Relaxed structures: P42/mnm MoO2(100) on Fm-3m CoSi2(110)

6 cells of MoO2(100) on 4 of CoSi2(110), with [001] along [001]; the film is strained by +1.9% and −1.9% in the plane and −0.5% along its normal. The learned potential PET-MAD placed the film on the substrate, for up to three pairs of terminations. DFT then relaxed up to 6 Å on each side of the interface, with the rest of the substrate held and the rest of the film rigid, and the same atoms of each slab alone.

The interface (28 Co, 30 Mo, 60 O and 56 Si atoms), relaxed in r2SCAN+rVV10:
174
Lattice="0 5.3079 0 -15.0131 0 0 0 0 38.4" pbc="T T F"
Co -11.264 0.003 6.931
Co -7.511 0.003 6.931
Co -3.758 0.003 6.931
Co -0.004 0.003 6.931
Si -13.139 1.279 7
Si -9.386 1.279 7
Si -5.633 1.279 7
Si -1.879 1.279 7
Si -13.14 4.032 6.995
Si -9.386 4.032 6.995
Si -5.633 4.032 6.995
Si -1.88 4.032 6.995
Si -11.26 1.322 8.774
Si -7.506 1.322 8.774
Si -3.753 1.322 8.774
Si 0 1.322 8.774
Co -13.137 2.656 8.801
Co -9.384 2.656 8.801
Co -5.631 2.656 8.801
Co -1.877 2.656 8.801
Si -11.26 3.993 8.774
Si -7.507 3.993 8.774
Si -3.753 3.993 8.774
Si 0 3.993 8.774
Co -11.262 0.001 10.642
Co -7.508 0.001 10.642
Co -3.755 0.001 10.642
Co -0.002 0.001 10.642
Si -13.137 1.327 10.675
Si -9.384 1.327 10.675
Si -5.63 1.327 10.675
Si -1.877 1.327 10.675
Si -13.137 3.986 10.676
Si -9.383 3.986 10.676
Si -5.63 3.986 10.676
Si -1.877 3.986 10.676
Si -11.26 1.327 12.525
Si -7.506 1.327 12.525
Si -3.753 1.327 12.525
Si 0 1.327 12.525
Co -13.136 2.654 12.525
Co -9.383 2.654 12.525
Co -5.63 2.654 12.525
Co -1.877 2.654 12.525
Si -11.26 3.981 12.525
Si -7.506 3.981 12.525
Si -3.753 3.981 12.525
Si 0 3.981 12.525
Co -14.983 0.001 14.407
Co -11.261 0.001 14.404
Co -3.75 0 14.383
Si -9.371 1.31 14.368
Si -5.641 1.334 14.398
Si -1.851 1.33 14.405
Si -13.116 1.356 14.44
Si -13.118 3.964 14.434
Si -9.374 3.993 14.376
Si -5.636 3.975 14.402
Si -1.85 3.984 14.404
Co -7.496 5.307 14.414
Si -14.971 1.345 16.247
Si -3.772 1.358 16.172
Co -9.362 2.645 16.191
Si -3.744 3.957 16.205
Si -11.207 1.299 16.265
Si -7.524 1.278 16.295
Co -5.69 2.658 16.334
Co -1.834 2.659 16.316
Si -14.957 4.013 16.305
Si -11.207 4.012 16.268
Si -7.52 4.019 16.299
Co -13.059 2.675 16.437
Si -1.975 1.208 17.943
Co -3.808 0.008 18.006
Si -9.339 3.888 18.041
Si -1.897 4.064 18.038
Si -9.343 1.418 18.061
Si -5.419 1.433 18.145
Co -14.845 0.068 18.171
Si -12.995 1.288 18.17
Si -5.367 3.84 18.2
Si -13.168 3.987 18.247
Co -11.076 5.298 18.186
Co -7.649 5.287 18.302
O -6.637 1.288 19.387
O -1.029 1.251 19.368
O -11.924 3.921 19.443
O -11.865 1.277 19.485
O -6.52 4.023 19.456
O -1.778 3.723 19.677
Mo -10.446 2.674 20.391
Mo -5.298 0.136 20.516
Mo -0.292 4.925 20.548
Mo -5.369 2.518 20.567
Mo -10.499 5.09 20.557
Mo -0.447 2.585 20.726
O -9.337 1.172 21.385
O -9.23 3.879 21.443
O -14.249 1.145 21.463
O -4.271 3.966 21.483
O -4.152 1.308 21.551
O -14.178 3.75 21.581
O -11.697 2.502 21.849
O -6.696 5.221 21.803
O -1.701 5.23 21.847
O -6.863 2.54 21.86
O -1.784 2.583 22.013
O -11.811 5.137 21.953
Mo -7.888 1.113 22.887
Mo -12.848 1.288 22.936
Mo -7.85 3.994 22.898
Mo -2.819 1.111 22.996
Mo -12.803 3.704 23
Mo -2.878 4.015 22.951
O -8.921 2.542 23.927
O -13.977 2.494 24.043
O -3.892 2.566 23.981
O -13.889 5.158 23.969
O -9 5.196 24.003
O -3.978 5.225 24.054
O -11.453 1.221 24.308
O -6.46 1.198 24.278
O -1.432 1.186 24.325
O -11.446 3.835 24.335
O -6.444 3.88 24.275
O -1.451 3.895 24.307
Mo -10.364 2.534 25.366
Mo -5.359 2.534 25.366
Mo -0.355 2.534 25.366
Mo -10.364 5.188 25.366
Mo -5.359 5.188 25.366
Mo -0.355 5.188 25.366
O -14.301 1.207 26.486
O -9.297 1.207 26.486
O -4.292 1.207 26.486
O -14.301 3.861 26.486
O -9.297 3.861 26.486
O -4.292 3.861 26.486
O -11.792 2.532 26.739
O -6.788 2.532 26.739
O -1.784 2.532 26.739
O -11.792 5.186 26.739
O -6.788 5.186 26.739
O -1.784 5.186 26.739
Mo -12.884 1.205 27.768
Mo -7.88 1.205 27.768
Mo -2.875 1.205 27.768
Mo -12.884 3.859 27.768
Mo -7.88 3.859 27.768
Mo -2.875 3.859 27.768
O -13.93 2.533 28.969
O -8.926 2.533 28.969
O -3.921 2.533 28.969
O -13.93 5.187 28.969
O -8.926 5.187 28.969
O -3.921 5.187 28.969
O -11.51 1.209 29.288
O -6.506 1.209 29.288
O -1.501 1.209 29.288
O -11.51 3.863 29.288
O -6.506 3.863 29.288
O -1.501 3.863 29.288
Mo -10.341 2.534 30.168
Mo -5.336 2.534 30.168
Mo -0.332 2.534 30.168
Mo -10.341 5.188 30.168
Mo -5.336 5.188 30.168
Mo -0.332 5.188 30.168
O -10.2 1.208 31.532
O -5.195 1.208 31.532
O -0.191 1.208 31.532
O -10.2 3.861 31.532
O -5.195 3.861 31.532
O -0.191 3.861 31.532

The strained slab of P42/mnm MoO2(100) alone (30 Mo and 60 O atoms), relaxed in r2SCAN+rVV10:
90
Lattice="0 5.3079 0 -15.0131 0 0 0 0 25.6" pbc="T T F"
O -10.494 1.235 6.686
O -5.501 1.194 6.691
O -0.487 1.246 6.685
O -10.503 3.848 6.69
O -0.494 3.839 6.689
O -5.493 3.89 6.687
Mo -5.213 2.543 8.027
Mo -10.218 5.197 8.027
Mo -0.231 5.198 8.01
Mo -10.299 2.54 8.072
Mo -0.273 2.541 8.087
Mo -5.297 5.194 8.073
O -14.01 1.209 8.802
O -9.004 1.248 8.801
O -4.001 1.18 8.8
O -9.006 3.835 8.801
O -14.011 3.876 8.8
O -4 3.903 8.801
O -11.591 5.195 9.24
O -11.702 2.541 9.317
O -6.575 2.542 9.252
O -1.697 2.542 9.305
O -6.709 5.195 9.309
O -1.576 5.196 9.256
Mo -12.733 1.094 10.413
Mo -2.725 1.094 10.413
Mo -7.728 1.337 10.414
Mo -7.729 3.746 10.414
Mo -12.734 3.989 10.413
Mo -2.724 3.99 10.414
O -13.813 2.541 11.376
O -3.803 2.542 11.371
O -8.804 5.195 11.372
O -8.896 2.542 11.456
O -13.897 5.196 11.454
O -3.894 5.196 11.454
O -11.352 1.191 11.742
O -6.349 1.236 11.744
O -1.346 1.202 11.745
O -6.35 3.847 11.745
O -11.352 3.892 11.742
O -1.346 3.881 11.745
Mo -10.26 2.542 12.82
Mo -5.255 2.542 12.82
Mo -0.251 2.542 12.82
Mo -10.26 5.196 12.82
Mo -5.255 5.196 12.82
Mo -0.251 5.196 12.82
O -14.197 1.214 13.94
O -9.193 1.214 13.94
O -4.189 1.214 13.94
O -14.197 3.868 13.94
O -9.193 3.868 13.94
O -4.189 3.868 13.94
O -11.689 2.539 14.193
O -6.684 2.539 14.193
O -1.68 2.539 14.193
O -11.689 5.193 14.193
O -6.684 5.193 14.193
O -1.68 5.193 14.193
Mo -12.78 1.212 15.221
Mo -7.776 1.212 15.221
Mo -2.772 1.212 15.221
Mo -12.78 3.866 15.221
Mo -7.776 3.866 15.221
Mo -2.772 3.866 15.221
O -13.826 2.54 16.423
O -8.822 2.54 16.423
O -3.818 2.54 16.423
O -13.826 5.194 16.423
O -8.822 5.194 16.423
O -3.818 5.194 16.423
O -11.406 1.216 16.742
O -6.402 1.216 16.742
O -1.398 1.216 16.742
O -11.406 3.87 16.742
O -6.402 3.87 16.742
O -1.398 3.87 16.742
Mo -10.237 2.542 17.621
Mo -5.232 2.542 17.621
Mo -0.228 2.542 17.621
Mo -10.237 5.196 17.621
Mo -5.232 5.196 17.621
Mo -0.228 5.196 17.621
O -10.096 1.215 18.986
O -5.092 1.215 18.986
O -0.087 1.215 18.986
O -10.096 3.869 18.986
O -5.092 3.869 18.986
O -0.087 3.869 18.986
